Relaxed point defects in Ca2Nd2FeNb3O14 (P2/c)

Each is one defect in a periodic cell, named by the atoms that it adds and removes. Nearby atoms may have rearranged, and its site needn't be the most stable one. Unless it was free, the lattice is the bulk crystal's, which may come from another functional.

One interstitial O atom (Ca8Fe4Nb12Nd8O57), relaxed in r2SCAN+U with the lattice free:
89
Lattice="-7.4465 -0.0007 0.01 7.355 0.0087 -10.4657 7.3537 -14.6619 -10.4545" pbc="T T T"
O 7.284 -12.868 -19.608
Ca 5.467 -12.908 -18.273
Nd 9.189 -12.893 -18.334
O 11.057 -12.865 -17.006
O 8.843 -10.662 -17.012
O 5.814 -10.617 -16.985
O 7.35 -12.854 -16.467
Nb 7.347 -14.656 -15.695
Ca 11 -14.65 -15.7
Fe 7.327 -11.001 -15.702
Nd 11.022 -10.993 -15.698
Nb 7.327 -7.331 -15.68
Ca 10.964 -7.319 -15.633
O 7.298 -9.141 -14.938
O 5.898 -14.234 -14.363
O 8.782 -14.23 -14.386
O 8.844 -11.384 -14.405
O 5.82 -11.339 -14.381
O 3.596 -9.132 -14.365
O 5.87 -6.919 -14.373
O 8.785 -6.897 -14.411
O 3.631 -5.449 -13.873
O 3.625 -12.79 -13.817
Nb 5.442 -12.728 -13.095
Nb 9.169 -12.717 -13.059
Nd 5.503 -9.105 -13.107
Nb 5.435 -5.392 -13.112
Nb 9.172 -5.349 -13.092
Ca 1.797 -9.057 -13.014
O 7.339 -5.391 -12.482
O 7.342 -12.787 -12.329
O 2.214 -14.221 -11.776
O 5.11 -14.242 -11.792
O 2.135 -11.365 -11.757
O 5.164 -11.34 -11.781
O 7.372 -9.134 -11.771
O 2.309 -6.869 -11.848
O 5.149 -6.9 -11.781
O 2.173 -4.001 -11.814
O 5.172 -4 -11.792
O 3.697 -9.132 -11.235
O 3.692 -1.79 -11.249
Nb 3.655 -14.66 -10.459
Ca 7.32 -14.649 -10.466
Fe 3.661 -10.981 -10.458
Nd 7.351 -11.015 -10.466
Nb 3.622 -7.307 -10.476
Fe 3.66 -3.657 -10.473
Nd 7.319 -3.601 -10.496
Ca 7.105 -7.448 -10.399
O 0.866 -5.636 -9.932
O 3.627 -12.847 -9.708
O 3.69 -5.519 -9.679
O 5.175 -10.621 -9.165
O 2.178 -3.272 -9.167
O 5.167 -3.242 -9.196
O 5.1 -0.414 -9.16
O 2.132 -10.668 -9.15
O 2.301 -7.817 -9.101
O 5.103 -7.78 -9.144
O 2.215 -0.408 -9.143
O -0.282 -5.54 -9.029
O -0.059 -9.199 -8.598
O -0.056 -1.866 -8.608
Nb 1.743 -9.279 -7.868
Nb 1.758 -1.929 -7.882
Nb 5.451 -9.263 -7.814
Nd 1.804 -5.573 -7.795
Nb 5.476 -1.918 -7.835
Ca 5.436 -5.627 -7.744
O 3.652 -9.227 -7.073
O 3.657 -1.862 -7.099
O 1.402 -7.749 -6.576
O 1.466 -3.331 -6.582
O -1.457 -0.44 -6.553
O 1.434 -0.408 -6.568
O -1.477 -7.771 -6.546
O 3.643 -5.552 -6.509
O -1.565 -3.303 -6.546
O -0.023 -5.527 -5.994
Fe -0.042 -3.665 -5.243
Nd 3.677 -3.639 -5.23
O -0.057 -1.809 -4.485
O 1.52 -4.032 -3.989
O -1.562 -3.993 -3.94
O -3.746 -1.773 -3.923
Nd -1.847 -1.749 -2.658
Ca -5.549 -1.719 -2.58
O 0.031 -1.786 -1.323

One interstitial Cu atom (Ca8CuFe4Nb12Nd8O56, net moment 1 μB), relaxed in r2SCAN+U with the lattice free:
89
Lattice="-7.4469 -0.003 0.0006 7.3421 0.0055 -10.4767 7.3363 -14.708 -10.4731" pbc="T T T"
O 7.223 -12.912 -19.634
Nd 9.094 -12.96 -18.311
Ca 5.391 -12.886 -18.305
O 10.987 -12.896 -17.001
O 8.78 -10.665 -17.004
O 5.754 -10.625 -16.964
O 7.275 -12.884 -16.505
Ca 3.683 -14.681 -15.707
Nb 7.237 -14.643 -15.686
Fe 7.284 -10.997 -15.705
Nd 10.971 -11.013 -15.704
Ca 10.908 -7.356 -15.69
O 7.27 -9.153 -14.918
O 8.804 -11.439 -14.45
O 5.805 -14.289 -14.385
O 8.698 -14.286 -14.434
O 5.794 -11.383 -14.399
O 3.567 -9.149 -14.389
O 8.748 -6.902 -14.391
O 5.874 -6.911 -14.347
O 3.589 -12.805 -13.819
O 3.584 -5.474 -13.85
Nb 5.407 -12.711 -13.082
Nd 5.471 -9.101 -13.101
Nb 5.387 -5.45 -13.132
Nb 9.106 -5.403 -13.059
Nb 9.136 -12.718 -13.048
Ca 1.741 -9.075 -13.048
O 7.299 -12.895 -12.347
O 7.295 -5.447 -12.329
O 5.087 -14.302 -11.783
O 2.271 -14.175 -11.782
O 1.987 -11.342 -11.819
O 5.208 -11.343 -11.809
O 7.328 -9.132 -11.764
O 2.162 -6.909 -11.773
O 5.061 -6.894 -11.781
O 5.134 -4.002 -11.791
O 2.162 -4.129 -11.745
O 3.655 -9.126 -11.297
O 3.686 -1.823 -11.14
Cu 1.763 -1.884 -10.984
Ca 7.128 -14.649 -10.472
Nd -0.116 -11.023 -10.46
Fe 3.613 -11.003 -10.46
Nb 3.602 -7.39 -10.479
Nb 3.644 -14.6 -10.431
Ca -0.125 -7.392 -10.422
Fe 3.666 -3.761 -10.42
Nd 7.169 -3.77 -10.434
O 3.62 -12.906 -9.587
O 3.6 -5.562 -9.647
O 2.089 -3.314 -9.165
O 5.113 -0.432 -9.166
O 2.01 -10.74 -9.117
O 5.241 -10.689 -9.116
O 2.173 -7.794 -9.142
O 5.051 -7.813 -9.149
O -0.117 -5.588 -9.13
O 5.147 -3.313 -9.148
O 2.195 -0.432 -9.13
O -0.08 -9.175 -8.577
O -0.083 -1.9 -8.573
Nb 1.762 -9.336 -7.886
Nb 5.476 -9.317 -7.851
Nd 1.806 -5.578 -7.871
Ca -1.939 -5.696 -7.797
Nb -1.888 -1.915 -7.845
Nb 1.815 -1.933 -7.791
O 3.623 -9.248 -7.12
O 3.641 -1.88 -7.102
O 1.332 -0.438 -6.587
O -1.492 -7.79 -6.517
O 1.408 -7.761 -6.55
O 3.66 -5.571 -6.524
O -1.591 -3.297 -6.521
O 1.466 -3.35 -6.538
O -1.551 -0.423 -6.55
O -0.045 -5.54 -5.991
Nb -0.027 -7.371 -5.27
Nd -3.718 -3.702 -5.247
Fe -0.078 -3.699 -5.244
O -0.145 -1.812 -4.517
O -1.571 -4.017 -3.905
O 1.456 -4.027 -3.923
O -3.742 -1.798 -3.936
Ca 1.637 -1.764 -3.098
Nd -1.95 -1.796 -2.566
O 0.116 -1.81 -1.297

One interstitial F atom (Ca8FFe4Nb12Nd8O56, net moment 1 μB), relaxed in r2SCAN+U with the lattice free:
89
Lattice="-7.3986 -0.0111 0.0246 7.3281 0.0135 -10.4459 7.3062 -14.6478 -10.4423" pbc="T T T"
Nd 9.048 -12.808 -18.256
Ca 12.796 -12.825 -18.319
O 10.97 -12.837 -16.996
O 5.76 -10.595 -16.954
O 8.745 -10.594 -16.962
O 7.292 -12.835 -16.451
Nd 3.601 -11.004 -15.644
Fe 7.242 -10.986 -15.644
Nb 7.243 -7.329 -15.643
O 7.233 -9.103 -14.905
O 5.873 -14.263 -14.355
O 8.681 -14.257 -14.363
O 8.762 -11.38 -14.374
O 3.553 -9.103 -14.385
O 5.805 -6.877 -14.362
O 8.702 -6.87 -14.394
O 5.758 -11.345 -14.345
O 3.589 -12.814 -13.821
O 3.566 -5.423 -13.828
Nb 9.138 -12.777 -13.118
Ca 9.125 -9.019 -13.118
Nb 5.417 -5.335 -13.058
Nb 9.135 -5.345 -13.093
Nb 5.436 -12.808 -13.038
Nd 5.401 -9.102 -13.046
O 7.289 -12.831 -12.315
O 7.268 -5.411 -12.343
O 4.967 -14.241 -11.771
O 5.112 -11.348 -11.768
O 7.315 -9.101 -11.814
O 2.142 -6.855 -11.781
O 5.024 -6.905 -11.799
O 2.151 -3.999 -11.793
O 2.224 -14.276 -11.727
O 2.106 -11.445 -11.718
O 5.044 -3.992 -11.741
F 3.637 -1.788 -11.678
O 3.594 -9.135 -11.259
Fe 3.599 -10.976 -10.492
Nd 7.346 -10.987 -10.52
Nb 3.601 -7.322 -10.469
Ca 7.338 -7.333 -10.496
Nd 7.289 -3.684 -10.456
Ca 7.3 -14.615 -10.443
Fe 3.594 -3.686 -10.347
Nb 3.549 0.006 -10.333
O 3.589 -5.522 -9.693
O 3.609 -12.916 -9.641
O 3.557 -1.817 -9.325
O 5.067 -10.603 -9.165
O 5.016 -7.78 -9.172
O -0.107 -5.619 -9.165
O 1.922 -3.543 -9.169
O 5.337 -0.247 -9.19
O -0.126 -12.76 -9.135
O 2.132 -10.651 -9.121
O 2.159 -7.755 -9.146
O 5.295 -3.478 -9.093
O 1.904 -0.156 -9.133
O -0.071 -9.213 -8.604
O -0.027 -1.891 -8.582
Nb 5.331 -1.846 -8.065
Nb 1.881 -1.929 -8.047
Nb 5.51 -9.259 -7.884
Ca 5.485 -5.594 -7.878
Nb 1.81 -9.244 -7.822
Nd 1.736 -5.554 -7.826
O 3.624 -9.172 -7.095
O 3.695 -1.824 -6.934
O -1.477 -7.738 -6.553
O 1.339 -7.726 -6.567
O 3.658 -5.538 -6.57
O 1.53 -3.259 -6.623
O -1.464 -0.445 -6.586
O 1.43 -0.429 -6.583
O -1.477 -3.246 -6.491
O -0.039 -5.418 -5.987
Fe -0.054 -3.623 -5.363
Nb -0.036 -0.02 -5.394
Ca 3.656 -7.305 -5.255
Nd 3.658 -3.634 -5.299
Ca 3.626 -0.024 -5.289
O -0.053 -1.89 -4.568
O 1.344 -4.053 -4.035
O -3.755 -1.805 -3.952
O -1.568 -3.994 -3.908
Nd -1.806 -1.764 -2.755
Ca 1.797 -1.75 -2.714
O -0.011 -1.799 -1.336

One interstitial Li atom (Ca8Fe4LiNb12Nd8O56, net moment 1 μB), relaxed in r2SCAN+U with the lattice free:
89
Lattice="-7.4418 -0.0068 0.0107 7.3513 0.0136 -10.4671 7.338 -14.6707 -10.4574" pbc="T T T"
O 7.241 -12.863 -19.617
Ca 12.824 -12.9 -18.353
Nd 9.114 -12.925 -18.302
O 11.007 -12.871 -17.019
O 8.776 -10.668 -17.022
O 5.752 -10.624 -16.993
O 7.308 -12.863 -16.462
Ca 3.606 -14.667 -15.703
Nd 3.633 -11.006 -15.703
Fe 7.258 -11.015 -15.71
Nb 7.307 -7.353 -15.677
O 7.268 -9.151 -14.943
O 5.839 -14.254 -14.356
O 8.727 -14.216 -14.379
O 8.806 -11.363 -14.417
O 5.777 -11.333 -14.374
O 3.572 -9.134 -14.395
O 8.768 -6.92 -14.436
O 5.865 -6.924 -14.344
O 3.609 -12.794 -13.83
O 3.596 -5.459 -13.824
Nb 5.49 -12.734 -13.057
Nb 9.206 -12.729 -13.137
Nd 5.431 -9.081 -13.057
Ca 9.151 -9.14 -13.146
Nb 5.411 -5.382 -13.129
Nb 9.114 -5.359 -13.092
O 7.323 -5.529 -12.394
O 7.316 -12.778 -12.344
O 2.153 -14.217 -11.764
O 5.074 -14.22 -11.775
O 2.097 -11.378 -11.77
O 5.125 -11.341 -11.777
O 7.34 -9.143 -11.804
O 2.158 -6.911 -11.788
O 2.016 -3.996 -11.831
O 5.269 -4.047 -11.751
O 5.068 -6.836 -11.706
O 3.653 -9.15 -11.254
O 3.665 -1.749 -11.338
Ca 7.313 -14.626 -10.498
Nd -0.083 -11.01 -10.466
Fe 3.611 -11.029 -10.471
Ca 0.047 -7.375 -10.502
Nb 3.534 -7.372 -10.465
Nd 0.048 -3.556 -10.46
Fe 3.57 -3.579 -10.484
Li 5.373 -5.373 -10.304
O 3.586 -12.868 -9.695
O 3.605 -5.556 -9.699
O -0.262 -5.545 -9.254
O 2.107 -10.658 -9.157
O 5.129 -10.637 -9.172
O 2.101 -7.744 -9.154
O 5.251 -3.35 -9.161
O 5.044 -0.46 -9.163
O 4.997 -7.81 -9.129
O 2.027 -3.376 -9.093
O 2.189 -0.434 -9.148
O -0.078 -9.226 -8.602
O -0.062 -1.817 -8.603
Nb 5.534 -9.252 -7.896
Nd 1.758 -5.567 -7.886
Nb 5.518 -1.976 -7.928
Nb 1.809 -9.31 -7.812
Nb 1.804 -1.929 -7.835
Ca -1.852 -5.608 -7.591
O 3.621 -9.222 -7.105
O 3.645 -1.891 -7.138
O 1.372 -7.773 -6.581
O 3.599 -5.549 -6.552
O 1.397 -0.416 -6.56
O -1.507 -7.783 -6.531
O -1.592 -3.302 -6.515
O 1.436 -3.306 -6.534
O -1.5 -0.446 -6.532
O -0.046 -5.539 -6.023
Nd 3.629 -3.651 -5.252
Nb -0.093 -0.015 -5.264
Ca 3.564 -7.352 -5.24
Fe -0.071 -3.656 -5.249
O -0.059 -1.808 -4.462
O 1.456 -4.082 -3.996
O -1.584 -3.999 -3.926
O -3.775 -1.79 -3.949
Ca 1.824 -1.671 -2.665
Nd -1.9 -1.772 -2.613
O -0.002 -1.743 -1.336
Nb -3.749 -0.01 -0.024

One interstitial H atom (Ca8Fe4HNb12Nd8O56, net moment 1 μB), relaxed in r2SCAN+U with the lattice free:
89
Lattice="-7.4267 0.0074 0.0038 7.3267 -0.0073 -10.4565 7.3414 -14.7311 -10.4564" pbc="T T T"
O 7.256 -12.944 -19.615
Nd 9.185 -12.949 -18.363
Ca 12.837 -13.012 -18.315
O 11.012 -12.969 -16.983
O 8.904 -10.763 -17.039
O 5.691 -10.722 -17.004
O 7.315 -12.898 -16.568
Nb 7.335 -14.542 -15.733
Nd 10.991 -11.075 -15.677
Fe 7.293 -10.998 -15.679
Nb 7.294 -7.435 -15.655
Ca 11.006 -7.394 -15.698
O 7.303 -9.145 -14.804
O 8.707 -14.371 -14.37
O 5.89 -14.271 -14.371
O 8.878 -11.462 -14.367
O 3.564 -9.165 -14.381
O 5.838 -6.944 -14.359
O 8.737 -6.883 -14.394
O 5.689 -11.353 -14.331
O 3.6 -12.937 -13.799
O 3.596 -5.466 -13.794
Nb 1.742 -12.767 -13.054
Nb 5.454 -12.765 -13.104
Ca 1.744 -9.086 -13.053
Nd 5.436 -9.135 -13.051
Nb 5.439 -5.435 -13.071
Nb 1.734 -5.451 -13.017
O 7.31 -12.857 -12.338
O 7.304 -5.495 -12.307
O 5.082 -14.334 -11.77
O 5.062 -6.953 -11.786
O 2.18 -6.919 -11.775
O 5.134 -4.021 -11.766
O 2.184 -14.321 -11.733
O 2.122 -11.466 -11.729
O 5.131 -11.415 -11.748
O 7.334 -9.179 -11.746
O 2.107 -4.056 -11.735
O 3.639 -9.181 -11.237
O 3.646 -1.833 -11.211
Nb 3.641 -14.715 -10.465
Nd 7.315 -11.057 -10.453
Fe 3.64 -11.033 -10.456
Ca -0.091 -7.374 -10.444
Nb 3.659 -7.39 -10.404
Nd -0.099 -3.697 -10.438
Fe 3.629 -3.704 -10.437
O 3.625 -12.922 -9.676
O 3.595 -5.558 -9.696
O 2.127 -10.702 -9.17
O 5.144 -10.657 -9.183
O 5.087 -7.798 -9.154
O 2.189 -7.794 -9.133
O -0.078 -5.572 -9.148
O 2.124 -3.346 -9.13
O 5.146 -3.321 -9.144
O 5.07 -0.46 -9.13
O 2.201 -0.447 -9.102
O -0.061 -9.269 -8.564
O -0.064 -1.897 -8.572
Nd 1.814 -5.63 -7.857
Nb -1.935 -9.351 -7.795
Nb 1.771 -9.346 -7.826
Ca -1.886 -5.633 -7.805
Nb 1.759 -1.959 -7.842
Nb 5.464 -1.948 -7.831
O 3.65 -9.203 -7.11
O 3.635 -1.897 -7.081
O -1.469 -7.843 -6.516
O 1.4 -7.825 -6.545
O 3.686 -5.577 -6.529
O 1.479 -3.367 -6.533
O -1.549 -3.276 -6.483
O -1.48 -0.451 -6.52
O 1.396 -0.437 -6.538
O -0.015 -5.595 -6.053
Fe 0.025 -3.865 -5.233
Nd 3.65 -3.711 -5.207
H -1.062 -1.967 -5.157
Ca 3.654 -0.027 -5.223
O -0.29 -1.863 -4.566
O -1.515 -4.086 -3.923
O 1.476 -4.034 -3.906
O -3.716 -1.816 -3.904
Ca -5.484 -1.794 -2.478
Nd -1.904 -1.763 -2.51
O 0.032 -1.818 -1.306
Ca -7.406 0.003 -0.002
